Relaxed structures from a DFT study of NH2 adsorbed on bare rutile SnO2(110)

They can include metastable forms and reference structures, such as a clean host or a free molecule. Learned potentials proposed many of the starting structures, and made any amorphous part.

A slab (H2NO96Sn48, net moment 1 μB), relaxed in r2SCAN+rVV10 with the first 72 atoms held:
147
Lattice="11.7086 0 0 4.0184 10.9974 0 0 0 30" pbc="T T F"
O 7.163 0.916 5
O 9.784 2.749 5
O 12.405 4.582 5
O 3.318 6.415 5
O 5.939 8.248 5
O 8.56 10.081 5
Sn 5.852 0 6.164
Sn 8.473 1.833 6.164
Sn 11.095 3.666 6.164
Sn 13.716 5.498 6.164
Sn 4.628 7.331 6.164
Sn 7.25 9.164 6.164
O 9.682 0.104 6.285
O 4.644 1.728 6.286
O 12.303 1.937 6.285
O 7.265 3.561 6.286
O 3.216 3.77 6.285
O 9.886 5.394 6.286
O 5.837 5.603 6.285
O 12.507 7.226 6.286
O 8.458 7.436 6.285
O 3.42 9.059 6.286
O 11.079 9.269 6.285
O 6.041 10.892 6.286
Sn 11.706 0 6.57
Sn 2.619 1.833 6.57
Sn 5.24 3.666 6.57
Sn 7.861 5.498 6.57
Sn 10.482 7.331 6.57
Sn 13.104 9.164 6.57
O 7.163 0.916 7.616
O 9.784 2.749 7.616
O 12.405 4.582 7.616
O 3.318 6.415 7.616
O 5.939 8.248 7.616
O 8.56 10.08 7.616
O 11.706 0 8.556
O 2.619 1.833 8.556
O 5.24 3.666 8.556
O 7.861 5.499 8.556
O 10.482 7.332 8.556
O 13.103 9.165 8.556
Sn 7.163 0.916 9.634
Sn 9.784 2.749 9.634
Sn 12.405 4.582 9.634
Sn 3.317 6.415 9.634
Sn 5.939 8.248 9.634
Sn 8.56 10.081 9.634
O 9.226 0.756 9.745
O 5.099 1.077 9.744
O 11.848 2.589 9.745
O 7.72 2.91 9.744
O 2.76 4.421 9.745
O 10.341 4.743 9.744
O 5.381 6.254 9.745
O 12.962 6.576 9.744
O 8.002 8.087 9.745
O 3.875 8.409 9.744
O 10.623 9.92 9.745
O 6.496 10.242 9.744
Sn 1.308 0.916 9.898
Sn 3.929 2.749 9.898
Sn 6.551 4.582 9.898
Sn 9.172 6.415 9.898
Sn 11.793 8.248 9.898
Sn 14.414 10.081 9.898
O 11.706 0 11.166
O 2.619 1.833 11.166
O 5.24 3.666 11.166
O 7.861 5.498 11.166
O 10.482 7.331 11.166
O 13.104 9.164 11.166
O 7.197 0.893 11.728
O 9.804 2.719 11.741
O 12.414 4.543 11.728
O 3.328 6.413 11.725
O 5.942 8.243 11.731
O 8.558 10.07 11.725
Sn 8.487 1.83 13.022
Sn 11.092 3.652 13.021
Sn 2.012 5.492 12.976
Sn 4.636 7.321 12.997
Sn 7.256 9.153 12.997
Sn 9.874 10.99 12.976
O 4.693 1.67 13.1
O 7.312 3.501 13.136
O 9.925 5.328 13.136
O 12.544 7.16 13.1
O 9.656 0.142 13.219
Sn 2.643 1.828 13.217
O 12.276 1.974 13.219
O 3.189 3.825 13.18
O 5.804 5.651 13.185
O 8.423 7.483 13.185
O 3.465 9.002 13.163
Sn 13.1 9.14 13.217
O 11.036 9.313 13.179
O 6.079 10.83 13.162
Sn 4.027 10.982 13.235
Sn 5.257 3.653 13.256
Sn 7.871 5.484 13.258
Sn 10.489 7.311 13.256
O 7.115 0.945 14.323
O 12.394 4.636 14.323
O 3.306 6.438 14.346
O 5.931 8.259 14.35
O 8.542 10.099 14.346
O 9.769 2.77 14.388
O 2.758 1.775 15.234
O 13.109 9.013 15.234
O 5.306 3.602 15.293
O 7.894 5.451 15.295
O 10.519 7.247 15.293
O 4.079 10.908 15.329
O 9.169 0.698 16.325
Sn 7.139 0.911 16.298
O 11.92 2.622 16.326
Sn 12.417 4.602 16.298
Sn 3.327 6.419 16.332
Sn 5.964 8.211 16.33
Sn 8.552 10.074 16.332
Sn 9.855 2.647 16.414
Sn 1.4 0.964 16.547
Sn 14.338 10.01 16.546
O 2.74 4.465 16.561
O 5.345 6.29 16.6
O 7.981 8.133 16.601
O 10.589 9.954 16.561
O 5.128 1.002 16.698
Sn 3.96 2.762 16.746
Sn 6.588 4.545 16.744
Sn 9.194 6.366 16.743
O 13.022 6.523 16.699
Sn 11.77 8.223 16.747
O 3.938 8.391 16.714
O 6.49 10.176 16.715
O 7.816 2.785 16.76
O 10.425 4.61 16.759
O 11.457 0.355 17.918
O 2.551 1.872 17.868
O 5.247 3.68 17.925
O 7.857 5.504 17.92
O 10.466 7.329 17.925
O 13.09 9.242 17.868
N 10.677 1.471 18.401
H 9.97 1.044 19.001
H 11.318 1.987 19.004

A slab (H2NO96Sn48, net moment 1 μB), relaxed in r2SCAN+rVV10 with the first 72 atoms held:
147
Lattice="11.7086 0 0 4.0184 10.9974 0 0 0 30" pbc="T T F"
O 7.163 0.916 5
O 9.784 2.749 5
O 12.405 4.582 5
O 3.318 6.415 5
O 5.939 8.248 5
O 8.56 10.081 5
Sn 5.852 0 6.164
Sn 8.473 1.833 6.164
Sn 11.095 3.666 6.164
Sn 13.716 5.498 6.164
Sn 4.628 7.331 6.164
Sn 7.25 9.164 6.164
O 9.682 0.104 6.285
O 4.644 1.728 6.286
O 12.303 1.937 6.285
O 7.265 3.561 6.286
O 3.216 3.77 6.285
O 9.886 5.394 6.286
O 5.837 5.603 6.285
O 12.507 7.226 6.286
O 8.458 7.436 6.285
O 3.42 9.059 6.286
O 11.079 9.269 6.285
O 6.041 10.892 6.286
Sn 11.706 0 6.57
Sn 2.619 1.833 6.57
Sn 5.24 3.666 6.57
Sn 7.861 5.498 6.57
Sn 10.482 7.331 6.57
Sn 13.104 9.164 6.57
O 7.163 0.916 7.616
O 9.784 2.749 7.616
O 12.405 4.582 7.616
O 3.318 6.415 7.616
O 5.939 8.248 7.616
O 8.56 10.08 7.616
O 11.706 0 8.556
O 2.619 1.833 8.556
O 5.24 3.666 8.556
O 7.861 5.499 8.556
O 10.482 7.332 8.556
O 13.103 9.165 8.556
Sn 7.163 0.916 9.634
Sn 9.784 2.749 9.634
Sn 12.405 4.582 9.634
Sn 3.317 6.415 9.634
Sn 5.939 8.248 9.634
Sn 8.56 10.081 9.634
O 9.226 0.756 9.745
O 5.099 1.077 9.744
O 11.848 2.589 9.745
O 7.72 2.91 9.744
O 2.76 4.421 9.745
O 10.341 4.743 9.744
O 5.381 6.254 9.745
O 12.962 6.576 9.744
O 8.002 8.087 9.745
O 3.875 8.409 9.744
O 10.623 9.92 9.745
O 6.496 10.242 9.744
Sn 1.308 0.916 9.898
Sn 3.929 2.749 9.898
Sn 6.551 4.582 9.898
Sn 9.172 6.415 9.898
Sn 11.793 8.248 9.898
Sn 14.414 10.081 9.898
O 11.706 0 11.166
O 2.619 1.833 11.166
O 5.24 3.666 11.166
O 7.861 5.498 11.166
O 10.482 7.331 11.166
O 13.104 9.164 11.166
O 7.168 0.913 11.714
O 9.787 2.745 11.718
O 12.405 4.576 11.714
O 3.335 6.417 11.719
O 5.943 8.241 11.733
O 8.552 10.065 11.719
Sn 8.475 1.829 12.985
Sn 11.097 3.662 12.985
Sn 2.01 5.498 12.969
Sn 4.639 7.335 13.017
Sn 7.242 9.156 13.017
Sn 9.87 10.994 12.969
O 9.643 0.159 13.146
O 4.684 1.67 13.122
O 12.265 1.992 13.146
O 7.306 3.501 13.13
O 3.177 3.824 13.144
O 9.928 5.334 13.13
O 12.547 7.169 13.122
O 3.459 9.005 13.142
O 11.042 9.324 13.144
O 6.079 10.837 13.142
Sn 2.622 1.829 13.249
Sn 5.241 3.659 13.244
Sn 7.866 5.491 13.247
O 5.803 5.654 13.163
Sn 10.488 7.328 13.244
O 8.422 7.485 13.163
Sn 13.106 9.16 13.249
Sn 4.018 10.994 13.252
O 7.16 0.923 14.325
O 9.782 2.752 14.329
O 12.4 4.586 14.325
O 3.292 6.416 14.311
O 8.568 10.105 14.311
O 5.931 8.258 14.38
O 11.703 0.004 15.271
O 2.629 1.827 15.268
O 5.257 3.616 15.26
O 7.9 5.443 15.269
O 10.523 7.298 15.261
O 13.105 9.153 15.268
Sn 7.171 0.92 16.308
Sn 9.79 2.739 16.309
Sn 12.399 4.576 16.308
Sn 3.304 6.404 16.287
Sn 8.575 10.089 16.287
Sn 5.942 8.243 16.416
O 5.316 6.259 16.476
O 8.02 8.15 16.477
O 9.195 0.806 16.599
O 5.152 1.024 16.621
O 11.811 2.635 16.598
O 7.771 2.859 16.637
O 2.715 4.465 16.58
O 10.371 4.677 16.637
O 12.993 6.507 16.621
O 3.887 8.326 16.596
O 10.599 9.978 16.58
O 6.569 10.202 16.596
Sn 1.323 0.903 16.711
Sn 3.931 2.746 16.721
Sn 6.541 4.579 16.683
Sn 9.179 6.423 16.683
Sn 11.796 8.245 16.721
Sn 14.421 10.062 16.711
O 2.613 1.842 17.89
O 5.24 3.683 17.882
O 7.781 5.613 17.874
O 10.466 7.337 17.882
O 13.097 9.173 17.89
O 4.048 10.951 17.883
N 6.209 7.863 18.561
H 6.798 7.02 18.727
H 5.873 8.35 19.39
